Relaxed structures from a DFT study of one Hf atom on free-standing pristine monolayer h-BN

They can include metastable forms and reference structures, such as a clean host or a free molecule. Learned potentials proposed many of the starting structures, and made any amorphous part.

A slab (B36HfN36), relaxed in r2SCAN+rVV10:
73
Lattice="14.9964 0 0 -7.4982 12.9873 0 0 0 14" pbc="T T F"
N -0.001 2.906 5.91
B -1.252 3.617 5.939
B 1.25 3.617 5.936
N -1.252 5.056 5.932
N 1.25 5.056 5.927
B -0.001 5.775 5.928
B 2.5 5.774 5.944
N -2.501 7.215 5.948
N -0.001 7.217 5.93
N 2.498 7.215 5.94
B -1.251 7.937 5.941
B 1.248 7.937 5.937
B 3.747 7.935 5.95
N -3.747 9.376 5.948
N -1.25 9.379 5.946
N 1.247 9.379 5.942
N 3.744 9.376 5.942
B -2.498 10.1 5.95
B 2.495 10.1 5.945
B 4.99 10.096 5.948
N -4.982 11.534 5.927
N 4.98 11.534 5.924
N 1.244 0.72 5.996
N 3.748 0.721 5.987
N 6.248 0.722 5.99
N 8.746 0.722 5.991
N 11.246 0.721 5.989
N 13.75 0.72 5.996
B 2.509 1.45 5.998
B 5 1.444 5.993
B 7.497 1.444 5.997
B 9.994 1.444 5.996
B 12.485 1.45 6.001
B -0.001 1.474 5.985
N 2.498 2.887 5.972
N 4.998 2.886 5.994
N 7.497 2.886 6.003
N 9.996 2.886 6
N 12.496 2.887 5.977
B 3.75 3.609 5.978
B 6.248 3.608 5.998
B 8.746 3.608 6.002
B 11.244 3.609 5.985
N 3.748 5.051 5.962
N 6.248 5.051 5.991
N 8.747 5.051 5.995
N 11.246 5.051 5.971
B -2.502 5.774 5.951
B 4.998 5.772 5.974
B 7.497 5.772 5.994
B 9.996 5.772 5.981
N 4.998 7.215 5.965
N 7.497 7.215 5.989
N 9.996 7.215 5.973
B -3.749 7.935 5.958
B 6.247 7.935 5.979
B 8.747 7.935 5.983
N 6.247 9.38 5.977
N 8.747 9.38 5.981
B -4.992 10.096 5.953
B -0.001 10.101 5.952
B 7.497 10.089 5.999
N -2.495 11.543 5.957
N -0.001 11.544 5.969
N 2.493 11.543 5.955
N 7.497 11.549 5.998
B -6.224 12.251 5.994
B -3.742 12.262 5.958
B -1.248 12.266 5.975
B 1.246 12.266 5.974
B 3.739 12.262 5.957
B 6.221 12.251 5.993
Hf -0.002 0.006 8.09

A slab (B36HfN36), relaxed in r2SCAN+rVV10:
73
Lattice="14.9964 0 0 -7.4982 12.9873 0 0 0 14" pbc="T T F"
N 3.755 0.719 5.818
N 6.25 0.722 5.78
N 8.747 0.722 5.772
N 11.243 0.722 5.78
N 13.738 0.719 5.816
B 5.003 1.444 5.801
B 7.498 1.444 5.78
B 9.995 1.444 5.78
B 12.49 1.444 5.801
N -0.002 2.895 5.815
N 2.499 2.895 5.814
N 4.998 2.887 5.803
N 7.497 2.887 5.787
N 9.996 2.886 5.788
N 12.495 2.887 5.805
B -1.254 3.613 5.801
B 1.248 3.616 5.798
B 3.751 3.613 5.799
B 6.248 3.608 5.793
B 8.747 3.608 5.788
B 11.245 3.608 5.794
N -1.252 5.053 5.779
N 1.248 5.055 5.768
N 3.749 5.054 5.776
N 6.248 5.051 5.786
N 8.747 5.051 5.789
N 11.246 5.051 5.788
B -2.502 5.773 5.779
B -0.002 5.775 5.768
B 2.499 5.775 5.767
B 4.999 5.773 5.777
B 7.497 5.772 5.787
B 9.996 5.772 5.788
N -2.501 7.215 5.771
N -0.002 7.216 5.758
N 2.498 7.216 5.756
N 4.997 7.215 5.768
N 7.497 7.215 5.786
N 9.996 7.215 5.787
B -3.75 7.935 5.779
B -1.251 7.937 5.762
B 1.248 7.938 5.754
B 3.748 7.937 5.76
B 6.247 7.935 5.777
B 8.746 7.936 5.793
N -3.749 9.378 5.779
N -1.25 9.379 5.759
N 1.248 9.38 5.751
N 3.747 9.379 5.757
N 6.245 9.378 5.777
N 8.746 9.379 5.803
B -4.998 10.096 5.801
B -2.499 10.099 5.77
B -0.001 10.101 5.756
B 2.497 10.101 5.755
B 4.996 10.099 5.767
B 7.494 10.096 5.799
N -4.994 11.539 5.818
N -2.498 11.543 5.772
N -0.001 11.544 5.76
N 2.497 11.544 5.759
N 4.994 11.543 5.769
N 7.49 11.539 5.815
B -3.744 12.262 5.802
B -1.249 12.266 5.77
B 1.248 12.266 5.763
B 3.745 12.266 5.769
B 6.24 12.262 5.799
N 1.249 0.722 5.887
B -0.02 1.454 5.887
B 2.516 1.455 5.888
B -6.251 12.244 5.888
Hf 1.259 0.712 8.249

A slab (B36HfN36), relaxed in r2SCAN+rVV10:
73
Lattice="14.9964 0 0 -7.4982 12.9873 0 0 0 14" pbc="T T F"
N 1.24 9.384 5.747
B 2.49 10.106 5.75
N 3.748 0.723 5.825
N 6.242 0.726 5.783
N 8.738 0.726 5.767
N 11.235 0.726 5.77
N 13.729 0.723 5.811
B 4.995 1.448 5.807
B 7.49 1.448 5.779
B 9.987 1.448 5.772
B 12.481 1.448 5.792
N -0.011 2.9 5.813
N 2.491 2.899 5.822
N 4.99 2.891 5.809
N 7.489 2.891 5.786
N 9.988 2.891 5.78
N 12.486 2.892 5.795
B -1.263 3.618 5.794
B 1.24 3.62 5.8
B 3.743 3.617 5.804
B 6.24 3.613 5.794
B 8.738 3.613 5.784
B 11.237 3.613 5.785
N -1.26 5.058 5.772
N 1.24 5.059 5.767
N 3.741 5.058 5.779
N 6.24 5.056 5.786
N 8.738 5.055 5.786
N 11.237 5.056 5.78
B -2.51 5.778 5.773
B -0.01 5.779 5.764
B 2.491 5.779 5.766
B 4.991 5.778 5.777
B 7.489 5.777 5.786
B 9.988 5.777 5.784
N -2.509 7.22 5.768
N -0.009 7.221 5.753
N 2.49 7.221 5.753
N 4.989 7.22 5.767
N 7.489 7.219 5.786
N 9.988 7.219 5.786
B -3.758 7.94 5.78
B -1.259 7.941 5.76
B 1.24 7.942 5.75
B 3.74 7.941 5.757
B 6.239 7.94 5.777
B 8.739 7.94 5.794
N -3.757 9.382 5.784
N -1.258 9.384 5.759
N 3.739 9.384 5.752
N 6.238 9.382 5.777
N 8.739 9.383 5.808
B -5.006 10.101 5.806
B -2.507 10.104 5.774
B -0.009 10.106 5.754
B 4.988 10.104 5.765
B 7.486 10.101 5.803
N -5.001 11.544 5.824
N -2.506 11.547 5.778
N -0.009 11.548 5.759
N 2.489 11.548 5.752
N 4.986 11.547 5.765
N 7.483 11.544 5.819
B -3.751 12.266 5.808
B -1.256 12.27 5.774
B 1.24 12.271 5.759
B 3.737 12.27 5.762
B 6.232 12.267 5.798
N 1.239 0.727 5.892
B -0.028 1.458 5.885
B 2.509 1.458 5.896
B -6.257 12.249 5.893
Hf 1.207 0.75 8.253

A slab (B36HfN36), relaxed in r2SCAN+rVV10:
73
Lattice="14.9964 0 0 -7.4982 12.9873 0 0 0 14" pbc="T T F"
B 2.476 5.788 5.647
N 2.472 7.23 5.61
B 3.723 7.949 5.644
B 1.221 7.953 5.631
N 1.22 9.396 5.649
N -1.278 5.067 5.738
N 1.224 5.068 5.693
N 3.728 5.068 5.665
N 6.227 5.063 5.72
B -0.027 5.789 5.686
B 4.977 5.784 5.672
N -0.029 7.232 5.651
N 4.973 7.224 5.663
B -1.28 7.954 5.716
N 3.721 9.392 5.688
B -0.03 10.118 5.715
B 2.471 10.116 5.682
N -0.027 11.561 5.75
N 2.471 11.559 5.734
N 8.726 0.736 5.792
B 7.474 1.457 5.813
B 9.978 1.456 5.84
N 4.976 2.899 5.828
N 7.477 2.899 5.794
N 9.977 2.898 5.834
B 1.229 3.633 5.842
B 3.735 3.632 5.783
B 6.226 3.619 5.772
B 8.726 3.62 5.8
B 11.226 3.618 5.841
N 8.725 5.062 5.794
N 11.224 5.061 5.794
B -2.527 5.788 5.755
B 7.477 5.785 5.77
B 9.973 5.785 5.813
N -2.527 7.23 5.751
N 7.476 7.228 5.825
B 6.22 7.936 5.779
N -1.281 9.397 5.759
B 4.966 10.105 5.837
B 1.222 12.281 5.753
B 3.715 12.278 5.848
N 6.224 0.737 5.874
N 11.231 0.734 5.914
N -0.03 2.921 5.937
N 2.49 2.925 5.901
N 12.478 2.894 5.916
B -1.277 3.63 5.852
N 9.971 7.228 5.873
B -3.775 7.947 5.861
N 6.21 9.368 5.895
B -2.524 10.115 5.918
N 4.954 11.552 5.932
B -1.272 12.282 5.86
B 4.973 1.456 5.959
B 12.483 1.451 6.029
B 8.723 7.952 5.956
N -3.772 9.383 5.981
N -2.515 11.562 5.981
N 3.731 0.744 6.203
B 2.498 1.525 6.25
N 8.719 9.384 6.2
B 7.426 10.06 6.245
N 13.735 0.728 6.269
B -0.013 1.517 6.274
B -4.997 10.072 6.313
B 6.177 12.239 6.271
B -3.724 12.278 6.314
N 1.253 0.948 6.642
N 7.303 11.428 6.638
N -4.867 11.467 6.768
Hf -6.463 12.386 7.878
B -4.64 11.331 8.39

A slab (B36HfN36, net moment 2 μB), relaxed in r2SCAN+rVV10:
73
Lattice="14.9964 0 0 -7.4982 12.9873 0 0 0 14" pbc="T T F"
N 4.933 7.199 5.134
N 6.201 5.047 5.197
B 4.944 5.761 5.187
B 7.451 5.766 5.232
N 2.434 7.211 5.215
B 3.683 7.928 5.157
B 6.18 7.91 5.189
N 6.162 9.343 5.241
N 3.678 9.373 5.155
B 2.433 10.102 5.197
B 4.924 10.09 5.232
N 2.443 11.546 5.209
N 8.714 0.729 5.283
B 9.966 1.448 5.314
B 7.467 1.452 5.344
N 7.463 2.893 5.281
N 9.963 2.891 5.33
B 6.209 3.608 5.273
B 8.713 3.613 5.288
N 3.696 5.047 5.265
N 8.708 5.056 5.283
B 2.443 5.769 5.291
N 7.442 7.206 5.253
B 1.186 7.939 5.277
N 1.183 9.383 5.256
N 4.924 11.536 5.329
N -0.043 11.553 5.344
B 1.203 12.273 5.265
B 3.689 12.267 5.285
N 11.214 0.722 5.357
N 4.962 2.893 5.384
B 3.712 3.615 5.413
B 11.211 3.61 5.401
N 1.197 5.05 5.403
N 11.203 5.057 5.407
B -2.551 5.789 5.449
B -0.054 5.779 5.411
B 9.955 5.78 5.364
N -0.063 7.225 5.366
N 9.947 7.228 5.424
B 8.687 7.922 5.403
B -1.311 7.957 5.446
B -0.059 10.111 5.371
N 6.227 0.738 5.508
B 12.469 1.435 5.499
N 12.46 2.883 5.485
B -1.292 3.612 5.521
B 1.211 3.61 5.549
N -1.301 5.059 5.463
N -2.563 7.239 5.479
B -3.812 7.973 5.515
N -1.315 9.403 5.5
B 7.375 10.041 5.528
B 4.984 1.469 5.61
N -0.042 2.89 5.625
N 2.476 2.902 5.604
N 8.669 9.363 5.555
B 6.155 12.231 5.62
B -1.262 12.28 5.571
N 13.716 0.703 5.679
N -3.827 9.432 5.659
B -5.098 10.131 5.732
B -2.547 10.14 5.724
B -0.025 1.451 5.815
B 2.504 1.498 5.944
N 7.306 11.422 5.864
N -2.467 11.572 5.926
N 3.78 0.783 6.021
N 1.246 0.822 6.14
B -3.454 12.423 6.554
Hf -6.112 11.979 6.944
N -4.016 12.099 7.849
B -4.768 11.828 8.866

A slab (B36HfN36, net moment 2 μB), relaxed in r2SCAN+rVV10:
73
Lattice="14.9964 0 0 -7.4982 12.9873 0 0 0 14" pbc="T T F"
Hf -7.427 12.893 5.623
N 7.926 10.882 5.871
B -5.839 11.587 6.046
B 7.62 9.891 6.866
N -4.804 11.324 6.964
N 1.067 0.933 7.125
N 6.282 9.39 7.269
B 6.121 12.478 7.323
N 3.672 0.7 7.382
B 2.398 1.467 7.378
B -3.734 12.219 7.353
N 8.806 9.296 7.48
B -4.916 9.985 7.486
B 5.042 10.147 7.463
B 4.927 1.432 7.63
B 6.255 7.963 7.593
N 4.996 11.613 7.577
B -0.064 1.579 7.735
N 2.455 2.901 7.713
N 4.953 2.883 7.714
N 4.999 7.244 7.71
B 3.758 7.977 7.749
N 3.782 9.427 7.682
N 6.198 0.732 7.778
N 13.671 0.844 7.827
B 3.711 3.619 7.751
B 6.205 3.61 7.847
N 3.73 5.07 7.824
B 4.983 5.795 7.794
N 7.488 7.22 7.793
N -2.506 11.546 7.757
B -1.27 12.277 7.844
B 7.448 1.457 7.927
N 6.221 5.058 7.85
B 2.495 5.808 7.928
B 7.47 5.783 7.934
N 2.508 7.254 7.904
B 8.756 7.916 7.851
B -2.493 10.107 7.948
B 2.522 10.133 7.851
N 2.498 11.577 7.912
B 3.742 12.305 7.88
N 8.709 0.745 8.018
N 7.457 2.899 7.962
B 1.235 3.647 7.967
B 1.259 7.969 8.02
N -3.726 9.356 7.976
N 1.268 9.412 7.974
B 0.009 10.125 8.016
N -0.011 11.567 7.958
B 1.236 12.29 7.971
N 11.213 0.756 8.078
B 9.954 1.469 8.126
B 12.438 1.516 8.126
N -0.029 2.958 8.114
B 8.704 3.624 8.12
N 1.247 5.088 8.066
N 8.714 5.067 8.126
N -1.241 9.402 8.098
N 9.956 2.91 8.231
B 0 5.806 8.219
B 9.967 5.788 8.243
N 0.01 7.249 8.184
N 9.984 7.222 8.163
B -3.751 7.937 8.185
B -1.246 7.963 8.218
N 12.46 2.937 8.332
B 11.204 3.643 8.337
B -1.274 3.657 8.303
N -2.499 7.238 8.322
N -1.257 5.093 8.359
N 11.219 5.081 8.376
B -2.515 5.801 8.377
